Relaxed structures: R-3c GaF3(01-12) on Pnma LaBO3(101)

2 cells of GaF3(01-12) on 1 of LaBO3(101), with [01-1-1] along [010]; the film is strained by +4.3% and −1.9% in the plane and +0.7% along its normal. The learned potential PET-MAD placed the film on the substrate, for up to three pairs of terminations. DFT then relaxed up to 6 Å on each side of the interface, with the rest of the substrate held and the rest of the film rigid, and the same atoms of each slab alone.

The interface (16 B, 72 F, 24 Ga, 16 La and 48 O atoms), relaxed in r2SCAN+rVV10:
176
Lattice="5.1083 0 0 0 10.0764 0 0 0 53.76" pbc="T T F"
O 2.606 9.908 6.7
O 5.049 9.9 6.695
B 3.83 0.333 7.039
La 1.274 1.937 7.164
O 0.097 4.09 7.501
O 2.449 4.072 7.527
O 3.836 1.513 7.792
B 1.275 4.732 7.76
La 1.276 8.255 7.813
O 1.282 5.943 8.432
O 3.832 7.54 8.367
La 3.829 5.213 9.19
B 3.832 8.566 9.268
O 1.279 1.774 9.451
O 2.65 9.143 9.677
O 5.015 9.141 9.676
B 1.279 2.987 10.124
La 3.833 1.369 10.215
O 0.093 3.537 10.517
O 2.465 3.531 10.53
O 2.644 6.494 11.346
O 5.018 6.494 11.345
La 1.278 8.622 11.703
B 3.831 7.037 11.774
O 0.091 0.855 12.189
O 2.463 0.855 12.189
La 1.277 4.754 12.488
O 3.831 8.205 12.493
B 1.277 1.437 12.571
O 3.831 4.145 13.183
O 1.277 2.506 13.429
B 3.831 5.214 14.04
La 3.831 1.897 14.123
O 1.277 8.523 14.119
O 2.645 5.797 14.423
O 5.018 5.797 14.423
B 1.277 9.69 14.837
La 3.831 8.074 14.926
O 0.091 0.17 15.258
O 2.463 0.17 15.258
O 2.645 3.136 16.099
O 5.018 3.136 16.099
La 1.277 5.308 16.431
B 3.831 3.692 16.52
O 0.091 7.585 16.934
O 2.463 7.585 16.934
La 1.277 1.408 17.234
O 3.831 4.859 17.238
B 1.277 8.168 17.317
O 3.831 0.799 17.928
O 1.277 9.237 18.174
B 3.831 1.868 18.786
O 1.277 5.177 18.864
La 3.831 8.628 18.869
O 2.645 2.451 19.168
O 5.018 2.451 19.168
B 1.276 6.338 19.604
La 3.837 4.741 19.655
O 0.089 6.883 20.025
O 2.462 6.881 20.037
O 2.631 9.879 20.733
O 5 9.823 20.945
B 3.79 0.326 21.238
La 1.276 1.944 21.163
O 0.124 4.22 21.669
O 2.495 4.238 21.687
O 3.773 1.533 21.91
B 1.304 4.782 22.093
La 1.306 8.113 22.1
O 3.849 7.393 22.835
O 1.286 5.782 23.029
B 3.877 8.597 23.519
O 2.753 9.381 23.52
O 1.052 2.066 23.65
La 3.878 5.165 23.572
O 5.045 9.099 24.021
La 3.94 1.245 24.258
B 1.425 3.035 24.553
O 2.735 3.357 24.662
O 0.399 3.626 25.329
F 2.816 6.027 25.559
F 2.424 0.407 25.97
F 4.423 1.868 27.01
F 4.502 7.185 27.015
F 1.9 7.812 27.116
Ga 0.349 3.574 27.194
F 1.944 2.605 27.311
Ga 2.884 6.147 27.359
Ga 2.822 0.999 27.625
F 3.91 4.566 27.575
F 1.311 5.177 27.678
Ga 0.361 8.563 27.743
F 3.893 9.51 27.934
F 1.23 0.062 28.186
F 0.369 3.086 29.181
F 3.029 6.575 29.211
F 3.069 1.591 29.352
F 0.46 7.799 29.397
F 2.166 4.459 30.618
F 4.727 5.099 30.645
F 4.716 10.066 30.628
F 2.164 9.489 30.652
Ga 0.583 3.5 31.008
Ga 3.148 6.015 31.05
Ga 3.157 0.976 31.104
Ga 0.6 8.528 31.117
F 1.588 1.937 31.526
F 4.133 2.54 31.512
F 1.588 6.975 31.526
F 4.133 7.578 31.512
F 3.344 0.36 32.843
F 0.745 4.111 32.845
F 3.344 5.398 32.843
F 0.745 9.149 32.845
F 5.075 1.924 34.182
F 2.511 2.532 34.162
F 5.075 6.962 34.182
F 2.511 7.57 34.162
Ga 3.504 0.974 34.621
Ga 0.949 3.492 34.622
Ga 3.504 6.013 34.621
Ga 0.949 8.53 34.622
F 1.935 0.021 35.066
F 4.498 4.456 35.081
F 1.935 5.059 35.066
F 4.498 9.494 35.081
F 3.655 1.592 36.4
F 1.145 2.879 36.397
F 3.655 6.63 36.4
F 1.145 7.917 36.397
F 0.312 0.013 37.716
F 2.877 4.443 37.737
F 0.312 5.051 37.716
F 2.877 9.481 37.737
Ga 3.858 0.973 38.176
Ga 1.306 3.494 38.175
Ga 3.858 6.011 38.176
Ga 1.306 8.532 38.175
F 2.299 1.937 38.635
F 4.845 2.54 38.621
F 2.299 6.975 38.635
F 4.845 7.578 38.621
F 4.055 0.36 39.952
F 1.457 4.111 39.954
F 4.055 5.398 39.952
F 1.457 9.149 39.954
F 0.678 1.924 41.291
F 3.222 2.532 41.271
F 0.678 6.962 41.291
F 3.222 7.57 41.271
Ga 4.211 0.966 41.691
Ga 4.211 6.004 41.691
Ga 1.659 3.481 41.766
Ga 1.659 8.519 41.766
F 2.654 0.005 42.169
F 0.096 4.463 42.183
F 2.654 5.043 42.169
F 0.096 9.501 42.183
F 4.34 1.65 43.428
F 4.34 6.688 43.428
F 1.798 2.923 43.583
F 1.798 7.961 43.583
F 3.532 4.409 44.863
F 0.879 4.977 44.916
F 3.532 9.447 44.863
F 0.879 10.015 44.916
Ga 4.468 0.947 45.121
Ga 4.468 5.985 45.121
Ga 1.944 3.426 45.457
Ga 1.944 8.464 45.457
F 2.969 1.799 45.746
F 2.969 6.837 45.746
F 0.374 2.341 45.794
F 0.374 7.379 45.794
F 2.107 4.027 47.084
F 2.107 9.065 47.084

The strained slab of R-3c GaF3(01-12) alone (72 F and 24 Ga atoms), relaxed in r2SCAN+rVV10:
96
Lattice="5.1083 0 0 0 10.0764 0 0 0 34.56" pbc="T T F"
F 2.721 0.427 6.604
F 2.725 5.473 6.608
F 4.433 2.117 7.901
F 4.437 7.15 7.897
F 1.845 7.686 7.947
F 1.849 2.659 7.957
Ga 2.867 1.026 8.237
Ga 2.87 6.064 8.243
Ga 0.342 3.505 8.569
Ga 0.343 8.541 8.564
F 1.273 0.045 8.806
F 3.925 4.506 8.78
F 1.276 5.084 8.806
F 3.931 9.55 8.77
F 3.011 1.532 10.109
F 3.014 6.581 10.113
F 0.467 2.81 10.267
F 0.467 7.847 10.262
F 2.163 4.448 11.528
F 4.722 5.036 11.515
F 2.164 9.484 11.525
F 4.72 10.072 11.512
Ga 3.156 0.974 11.925
Ga 3.157 6.013 11.925
Ga 0.605 3.488 12.001
Ga 0.605 8.526 11.999
F 1.595 1.926 12.419
F 4.141 2.529 12.404
F 1.595 6.964 12.419
F 4.141 7.567 12.404
F 3.351 0.349 13.735
F 0.752 4.1 13.738
F 3.351 5.387 13.735
F 0.752 9.138 13.738
F 5.082 1.913 15.075
F 2.518 2.521 15.054
F 5.082 6.951 15.075
F 2.518 7.559 15.054
Ga 3.511 0.963 15.513
Ga 0.956 3.481 15.514
Ga 3.511 6.002 15.513
Ga 0.956 8.519 15.514
F 1.942 0.009 15.959
F 4.505 4.445 15.973
F 1.942 5.048 15.959
F 4.505 9.483 15.973
F 3.662 1.581 17.293
F 1.153 2.868 17.29
F 3.662 6.619 17.293
F 1.153 7.906 17.29
F 0.319 0.002 18.609
F 2.884 4.432 18.629
F 0.319 5.04 18.609
F 2.884 9.47 18.629
Ga 3.865 0.962 19.069
Ga 1.312 3.482 19.068
Ga 3.865 6 19.069
Ga 1.312 8.521 19.068
F 2.306 1.926 19.528
F 4.852 2.529 19.513
F 2.306 6.964 19.528
F 4.852 7.567 19.513
F 4.062 0.349 20.844
F 1.464 4.1 20.847
F 4.062 5.387 20.844
F 1.464 9.138 20.847
F 0.685 1.913 22.184
F 3.229 2.521 22.163
F 0.685 6.951 22.184
F 3.229 7.559 22.163
Ga 4.218 0.955 22.584
Ga 4.218 5.993 22.584
Ga 1.666 3.47 22.658
Ga 1.666 8.508 22.658
F 0.103 4.452 23.075
F 2.661 5.032 23.061
F 0.103 9.49 23.075
F 2.661 10.07 23.061
F 4.347 1.639 24.32
F 4.347 6.677 24.32
F 1.806 2.912 24.476
F 1.806 7.95 24.476
F 3.539 4.398 25.756
F 0.886 4.966 25.809
F 3.539 9.437 25.756
F 0.886 10.004 25.809
Ga 4.474 0.936 26.014
Ga 4.474 5.974 26.014
Ga 1.951 3.415 26.35
Ga 1.951 8.454 26.35
F 2.976 1.788 26.639
F 2.976 6.826 26.639
F 0.382 2.33 26.687
F 0.382 7.368 26.687
F 2.114 4.016 27.977
F 2.114 9.054 27.977
